Relaxed structures: ScY on amorphous HfO2

The learned potential PET-MAD made the oxide and the electrode by melting and quenching. DFT then relaxed the atoms toward forces of 0.1 eV/Å.

A periodic stack of oxide and electrode (Hf42O84Sc21Y21), relaxed in r2SCAN:
168
Lattice="10.5 0 0 0 10.5 0 0 0 25.5945" pbc="T T T"
O 9.462 0.577 0.056
O 6.644 1.135 0.088
O 5.957 5.242 0.118
O 3.849 3.905 0.234
O 1.252 6.37 0.207
Hf 2.803 2.143 0.273
Hf 6.086 3.171 0.769
O 8.051 3.779 0.775
Hf 5.177 0.084 1.016
O 3.962 8.933 1.011
O 9.552 5.792 1.137
Hf 5.488 7.176 1.083
O 6.619 9.129 1.146
O 9.178 8.533 1.159
O 1.384 8.822 1.171
O 3.571 6.503 1.298
Hf 10.157 3.954 1.628
O 2.308 0.731 1.651
O 4.588 1.998 1.701
Hf 10.415 10.238 1.726
O 1.798 3.333 1.761
O 7.278 6.438 1.915
Hf 0.207 7.252 2.052
Hf 3.317 4.767 2.251
O 10.23 1.906 2.386
O 5.336 4.507 2.367
O 6.859 2.44 2.747
O 8.487 10.433 2.724
Hf 7.708 8.412 2.778
Hf 2.929 9.49 2.91
O 5.044 10.409 3.018
O 0.734 5.258 3.051
O 5.583 7.803 3.095
Hf 1.734 1.923 3.384
Hf 7.032 4.784 3.419
O 8.935 3.912 3.529
O 1.025 10.432 3.494
O 1.651 7.924 3.569
Hf 8.548 1.67 3.668
O 3.396 3.177 3.844
O 9.321 7.407 3.772
Hf 5.118 1.798 3.879
O 3.436 5.76 3.969
O 3.178 0.706 4.256
O 6.972 6.271 4.7
Hf 0.015 9.07 4.684
O 3.661 8.673 4.835
O 7.391 8.843 4.752
O 0.579 2.677 4.877
O 5.952 3.775 4.879
O 6.93 1.279 5.016
Hf 0.148 4.641 4.995
O 9.44 0.429 5.174
Hf 5.586 7.882 5.161
Hf 2.474 6.975 5.251
Hf 4.007 4.303 5.556
O 0.43 7.092 5.706
Hf 8.564 6.982 5.845
O 1.989 4.999 5.918
O 4.521 1.976 6.037
O 9.037 5.016 6.08
O 4.478 6.345 6.111
O 1.435 9.803 6.117
Hf 3.473 10.431 6.19
Hf 7.704 10.263 6.288
O 5.476 9.695 6.39
Sc 6.532 2.658 6.642
O 9.239 8.806 6.563
Y 0.325 1.386 6.81
O 6.902 7.441 7.046
Y 0.71 8.265 7.804
Sc 1.978 4.771 7.993
Sc 3.858 2.448 8.097
Y 5.322 6.165 8.177
Y 9.044 4.517 8.3
Sc 5.482 10.06 8.512
Sc 8.043 8.12 8.756
Sc 8.097 1.15 9.165
Sc 2.553 0.131 9.359
Sc 0.78 2.603 9.912
Y 6.192 3.448 10.013
Sc 3.377 7.789 10.347
Y 0.353 6.312 10.636
Y 10.28 9.885 10.763
Sc 3.232 4.35 11.271
Sc 7.394 6.051 11.359
Y 6.332 8.944 11.552
Y 4.278 1.133 11.765
Sc 9.166 3.644 11.858
Y 7.931 0.849 12.936
Sc 9.382 7.929 13.127
Sc 2.028 8.965 13.052
Y 1.075 1.766 13.161
Sc 6.101 3.69 13.156
Y 4.577 6.719 13.537
Y 1.28 5.519 13.865
Sc 4.672 10.11 14.545
Y 8.406 5.128 14.664
Y 3.733 3.041 14.818
Sc 7.225 8.415 15.1
Sc 9.91 10.162 15.239
Sc 6.928 1.567 15.917
Sc 10.185 2.728 16.017
Sc 2.733 7.894 16.055
Y 5.673 5.479 16.583
Y 2.045 0.665 16.753
Y 10.079 7.322 16.751
Y 1.899 4.801 17.331
Y 5.541 9.475 17.673
Y 9.069 10.182 18.528
O 6.224 5.304 18.658
O 2.275 1.192 18.899
O 9.569 7.735 18.963
Hf 7.776 6.683 19.189
O 6.844 8.467 19.244
Hf 0.784 2.457 19.355
O 1.389 4.423 19.532
O 4.907 10.313 19.612
O 9.5 1.793 19.816
O 4.128 3.232 20.135
Hf 0.516 6.422 20.075
Hf 3.674 1.225 20.34
Hf 5.683 4.52 20.412
O 9.173 5.591 20.355
O 2.543 6.485 20.724
O 8.43 10.21 20.72
Hf 6.352 9.523 20.871
O 6.824 6.115 21.018
O 7.213 3.472 21.097
O 2.532 10.031 21.19
O 1.894 2.342 21.262
Hf 8.261 1.718 21.436
Hf 2.528 4.346 21.442
O 0.534 8.103 21.383
O 6.33 0.949 21.59
O 4.848 8.352 21.832
Hf 2.707 8.108 21.915
O 4.472 5.008 22.021
O 0.677 5.117 21.979
Hf 8.383 4.984 22.127
O 7.658 8.319 22.104
Hf 9.573 9.211 22.178
O 4.007 1.324 22.446
O 0.033 0.536 22.589
O 9.194 3.134 22.661
Hf 2.183 0.573 22.914
Hf 6.177 7.529 23.224
O 8.073 0.928 23.436
O 6.81 5.516 23.431
O 2.078 6.897 23.484
Hf 5.76 1.108 23.613
O 2.601 4.199 23.564
O 9.329 5.716 23.831
O 2.488 9.297 23.763
Hf 0.863 5.311 24.024
O 9.419 8.839 24.043
O 6.158 9.6 24.006
Hf 4.641 4.803 24.078
Hf 9.894 1.849 24.167
O 5.753 3.082 24.195
O 1.425 1.585 24.512
O 4.532 6.994 24.497
O 4.085 0.874 24.963
O 7.182 7.527 25.038
O 0.036 3.62 25.2
Hf 8.006 9.636 25.162
Hf 2.605 7.792 25.306
Hf 7.987 5.706 25.443

A periodic stack of oxide and electrode (Hf42O84Sc21Y21), relaxed in r2SCAN:
168
Lattice="10.5 0 0 0 10.5 0 0 0 25.4088" pbc="T T T"
O 7.536 1.425 0.143
O 4.251 9.385 0.121
Hf 0.455 3.916 0.162
O 6.927 8.86 0.171
Hf 0.837 0.141 0.279
Hf 7.381 3.675 0.406
O 9.145 7.337 0.5
O 6.553 5.5 0.609
Hf 4.467 5.616 0.615
O 9.327 10.123 0.553
O 2.83 7.095 0.766
Hf 3.448 2.668 1.003
Hf 0.668 7.069 0.99
O 5.04 1.225 1.071
Hf 7.271 7.213 1.526
O 9.38 3.227 1.645
O 1.539 2.877 1.699
O 2.001 9.684 1.748
O 0.484 5.254 1.809
O 5.216 7.225 1.81
Hf 8.751 1.223 1.904
Hf 3.769 8.652 2.007
O 3.956 4.506 2.164
O 0.165 0.683 2.343
O 6.957 2.851 2.298
O 0.132 7.85 2.832
O 7.869 5.669 2.935
O 7.381 0.274 2.998
Hf 5.588 1.395 3.076
O 3.695 2.189 3.064
O 7.934 8.21 3.132
O 4.625 10.01 3.141
Hf 0.316 3.462 3.228
Hf 0.918 9.684 3.523
O 2.804 8.167 3.8
O 9.085 2.28 3.866
Hf 7.697 3.884 4.064
Hf 3.781 3.987 4.141
Hf 9.249 6.835 4.072
O 5.692 3.181 4.432
O 1.883 4.787 4.366
O 9.69 4.77 4.453
Hf 7.473 9.551 4.701
O 9.75 9.935 4.688
O 2.178 0.006 4.887
O 5.823 0.53 5.045
O 0.831 2.438 5.043
O 4.336 5.788 5.015
O 5.777 8.434 5.11
Hf 4.073 9.628 5.146
Hf 2.369 6.707 5.245
O 0.406 7.169 5.377
O 8.231 7.722 5.606
O 7.287 5.143 5.668
Hf 9.453 1.524 5.838
O 7.624 2.575 5.915
Hf 5.993 6.595 5.93
O 3.568 2.989 6.016
Sc 0.514 4.347 6.154
Hf 5.49 2.118 6.385
O 3.287 8.149 6.366
Hf 2.098 1.456 6.508
O 8.172 10.412 6.538
O 4.006 0.473 6.742
Y 9.858 8.758 6.78
O 0.387 0.496 7.156
Sc 7.94 3.99 7.384
Y 3.221 4.152 8.136
Sc 2.998 7.703 8.313
Sc 7.787 0.647 8.44
Sc 4.501 0.155 8.711
Sc 0.045 2.729 8.701
Sc 0.505 5.98 9.079
Y 5.862 6.589 9.281
Y 0.881 10.076 9.494
Sc 5.965 2.93 9.603
Sc 8.424 8.807 10.613
Sc 3.135 1.883 10.741
Sc 8.411 4.927 10.691
Sc 3.628 9.023 11.305
Y 3.326 5.713 11.431
Y 8.831 1.595 11.552
Sc 5.969 0.477 11.655
Y 0.784 3.721 11.884
Y 0.316 7.223 12.246
Y 6.373 7.119 12.394
Sc 5.68 3.706 12.735
Sc 1.154 10.49 12.772
Sc 3.413 1.547 14.128
Y 8.5 5.298 14.188
Y 8.876 9.322 14.219
Sc 2.761 7.875 14.284
Y 5.436 9.455 14.349
Y 2.26 4.717 14.756
Y 10.131 2.337 14.855
Sc 5.393 5.854 15.335
Y 6.535 2.078 15.432
Y 1.097 10.05 16.303
Y 10.407 6.607 16.74
Y 4.457 10.428 17.039
Sc 3.302 7.149 17.349
Y 7.407 8.077 17.389
Sc 7.443 4.545 17.471
Y 3.414 3.483 17.818
Sc 0.079 3.757 18.015
Y 8.668 0.991 18.186
O 1.467 7.713 18.202
O 0.469 0.171 18.541
O 3.596 1.188 18.588
O 3.418 5.675 18.869
O 8.26 9.398 18.988
Hf 10.36 8.734 19.191
O 1.55 2.9 19.277
O 4.774 3.471 19.543
O 9.385 2.993 19.558
O 7.242 4.693 19.595
Hf 1.473 6.034 19.569
Hf 9.052 5.908 19.711
Hf 1.948 0.939 19.782
Hf 5.212 5.445 19.79
Hf 5.329 1.472 19.88
O 7.47 1.227 20.043
O 5.623 9.895 20.397
O 1.918 9.355 20.521
O 0.112 7.231 20.614
Hf 7.831 3.148 20.928
O 4.61 7.185 20.856
Hf 7.666 9.68 20.926
O 3.697 0.804 21.103
O 9.726 9.666 21.054
Hf 0.367 3.478 21.169
Hf 3.937 9.097 21.218
O 1.861 4.932 21.285
O 7.299 7.782 21.285
O 1.364 1.685 21.624
O 6.045 2.401 21.56
O 9.072 4.836 21.639
O 5.79 5.024 21.94
O 9.248 2.239 22.064
Hf 0.688 8.889 22.301
Hf 5.965 6.965 22.575
O 2.134 7.278 22.716
O 3.405 3.404 22.87
Hf 2.902 1.398 22.991
O 4.881 8.691 23.016
O 2.574 9.81 22.981
Hf 5.412 3.367 23.189
O 9.793 7.711 23.159
O 0.56 3.997 23.27
Hf 2.261 5.194 23.265
O 7.584 10.257 23.302
Hf 9.349 5.757 23.467
O 4.886 1.286 23.65
O 10.261 10.29 23.631
O 7.55 6.692 23.745
Hf 8.858 1.397 23.788
O 7.367 3.133 23.768
O 4.22 6.289 24.023
Hf 3.146 8.193 24.267
Hf 8.718 8.82 24.523
O 0.689 5.948 24.621
Hf 5.84 0.087 24.985
O 2.421 1.364 25.009
O 1.192 8.694 24.967
O 10.297 1.955 25.071
O 9.021 4.602 25.052
O 2.604 4.309 25.238
O 5.137 3.649 25.27

A periodic stack of oxide and electrode (Hf42O84Sc21Y21), relaxed in r2SCAN:
168
Lattice="10.5 0 0 0 10.5 0 0 0 25.7555" pbc="T T T"
Hf 2.679 3.988 0.036
Hf 10.44 2.057 0.157
O 9.799 8.535 0.33
Hf 5.564 6.885 0.44
O 2.032 0.189 0.79
O 8.818 3.007 1.04
O 1.645 8.06 1.116
O 7.25 0.626 1.194
O 7.045 5.476 1.226
O 1.886 5.576 1.191
O 6.75 8.508 1.152
O 4.748 0.553 1.329
O 1.171 3.159 1.434
O 4.099 8.327 1.354
O 9.749 5.426 1.526
O 3.871 3.013 1.56
O 9.929 0.813 1.699
Hf 0.39 9.547 1.849
O 4.592 5.931 1.955
Hf 3.052 1.008 2.429
Hf 2.931 6.982 2.376
Hf 5.937 9.859 2.585
Hf 8.351 1.776 2.713
O 6.79 3.185 2.76
Hf 0.717 4.637 2.836
Hf 7.957 4.987 2.926
Hf 4.901 4.133 2.983
O 9.567 9.064 3.172
O 1.652 10.163 3.332
O 9.397 3.689 3.569
O 0.846 6.694 3.554
O 2.904 4.894 3.665
O 4.239 10.437 3.681
O 7.229 0.417 3.852
O 2.182 2.099 3.936
O 8.4 6.633 3.929
O 6.204 5.391 4.035
O 5.776 8.414 4.012
O 3.191 7.603 4.244
O 9.77 1.365 4.404
O 4.668 2.964 4.593
Hf 9.786 7.831 4.67
O 0.866 4.438 5.047
Hf 1.144 0.642 5.057
Hf 6.721 7.034 5.115
Hf 2.067 6.318 5.371
Hf 4.138 9.006 5.412
Hf 2.788 3.383 5.466
Hf 8.524 0.143 5.626
Hf 9.717 3.176 5.723
O 7.993 8.629 5.66
O 10.399 9.612 5.7
O 7.813 2.234 5.784
Hf 5.798 1.936 6.05
O 0.323 6.997 6.238
O 2.587 10.235 6.165
O 5.293 10.457 6.338
O 1.165 2.309 6.375
O 3.282 5.105 6.44
O 5.343 7.603 6.515
O 3.846 2.316 6.899
O 6.238 3.464 7.395
Y 1.223 8.796 7.46
Sc 10.07 5.747 7.798
Y 6.602 9.204 7.843
Sc 3.715 0.492 7.929
Sc 7.053 5.202 8.066
Y 3.916 6.717 8.1
Sc 7.798 2.086 8.238
Sc 0.627 2.257 8.416
Sc 4.534 3.403 8.566
Sc 9.563 10.252 9.704
Sc 8.388 7.287 10.343
Sc 9.082 4.148 10.44
Y 1.202 6.947 10.38
Y 2.089 0.152 10.566
Y 4.868 8.709 10.95
Sc 5.748 5.351 11.094
Y 5.412 1.761 11.183
Y 2.232 3.66 11.221
Sc 10.105 1.622 12.25
Sc 7.615 10.111 12.259
Sc 0.107 8.953 12.684
Y 3.136 6.694 13.087
Sc 7.518 3.597 13.313
Y 10.421 5.577 13.254
Sc 7.661 7.191 13.42
Y 2.79 0.616 13.702
Sc 4.274 3.682 13.783
Y 5.138 8.736 14.762
Y 8.967 10.058 15.244
Y 5.984 1.34 15.31
Y 10.012 3.126 15.305
Sc 1.706 8.412 15.637
Sc 2.193 4.971 15.885
Y 6.228 5.49 15.871
Y 9.715 6.604 16.791
Y 1.396 0.976 17.003
Sc 6.812 8.501 17.49
O 5.739 1.49 17.809
Sc 3.801 7.061 17.751
Y 7.745 2.463 17.912
Y 4.254 3.157 17.898
Sc 4.227 10.341 17.94
Y 0.715 3.782 18.772
O 10.403 7.029 18.923
Hf 6.512 5.762 19.107
Hf 1.2 8.718 19.069
O 3.238 8.462 19.208
O 0.853 1.614 19.255
O 9.174 3.023 19.528
O 6.993 8.01 19.483
O 7.802 0.785 19.668
O 6.419 3.586 19.672
O 2.969 3.481 19.799
O 9.826 9.579 19.82
O 4.675 6.366 19.939
O 8.33 5.594 20.028
Hf 2.704 1.349 20.214
Hf 9.705 1.12 20.337
Hf 5.8 1.284 20.33
Hf 5.057 8.511 20.29
Hf 3.038 5.271 20.681
Hf 10.176 6.33 20.771
Hf 8.103 9.148 20.869
O 1.714 10.048 20.874
O 0.973 4.704 21.001
Hf 7.977 3.825 21.108
O 1.617 7.141 21.143
O 6.202 10.04 21.391
O 4.181 1.417 21.749
O 9.222 7.733 21.876
O 6.91 2.276 22.047
O 9.536 2.54 21.95
O 6.536 7.769 22.029
O 8.869 0.119 22.097
O 1.687 2.312 22.095
O 3.994 8.709 22.136
O 6.759 4.997 22.322
O 9.352 5.097 22.332
Hf 2.064 8.726 22.339
O 3.87 4.744 22.366
Hf 0.506 3.771 22.922
Hf 7.872 6.59 23.072
Hf 2.994 1.47 23.397
Hf 8.328 1.582 23.382
Hf 5.734 9.199 23.354
Hf 5.32 4.424 23.727
O 2.069 10.219 23.738
O 7.476 8.39 24.238
O 6.837 0.334 24.29
O 1.73 7.804 24.327
O 9.514 3.201 24.364
O 4.384 0.134 24.501
O 4.228 2.741 24.527
O 1.229 5.02 24.479
O 6.62 5.849 24.606
O 1.615 2.513 24.67
O 9.215 6.145 24.72
O 4.697 8.06 24.684
O 6.805 3.124 24.836
O 9.378 0.599 24.884
O 4.217 5.258 25.229
Hf 2.966 9.114 25.422
Hf 5.635 1.45 25.536
Hf 8.233 4.572 25.588
Hf 0.504 6.661 25.606
Hf 8.146 9.56 25.701
